Relaxed structures from a DFT study of the gas-phase addition MoOCl4 + BCl3 → Mo(BCl2O)Cl5

They can include metastable forms and fragments. Learned potentials proposed many of the starting structures.

A free molecule (1 B, 7 Cl, 1 Mo and 1 O atoms, singlet), relaxed in ωB97X-D3(BJ):
10
pbc="F F F"
Mo -0.563 -0.109 -0.876
Cl 1.44 -1.25 -0.794
Cl -1.682 -1.831 0.094
Cl -2.471 1.097 -0.825
Cl -0.928 -1.109 -2.866
Cl 0.412 1.616 -1.982
O -0.043 0.527 0.773
B 0.899 0.4 1.755
Cl 2.223 1.52 1.788
Cl 0.714 -0.86 2.933

An intermediate (1 B, 7 Cl, 1 Mo and 1 O atoms, singlet), relaxed in ωB97X-D3(BJ):
10
pbc="F F F"
Mo 1.057 0.31 0.051
Cl 0.447 2.092 1.295
Cl 2.858 -0.103 1.244
Cl 1.556 -1.224 -1.527
Cl 1.759 1.846 -1.478
O -0.198 -0.698 0.74
Cl -1.163 0.655 -1.229
B -1.594 -0.66 0.148
Cl -2.735 0.02 1.338
Cl -1.986 -2.238 -0.582
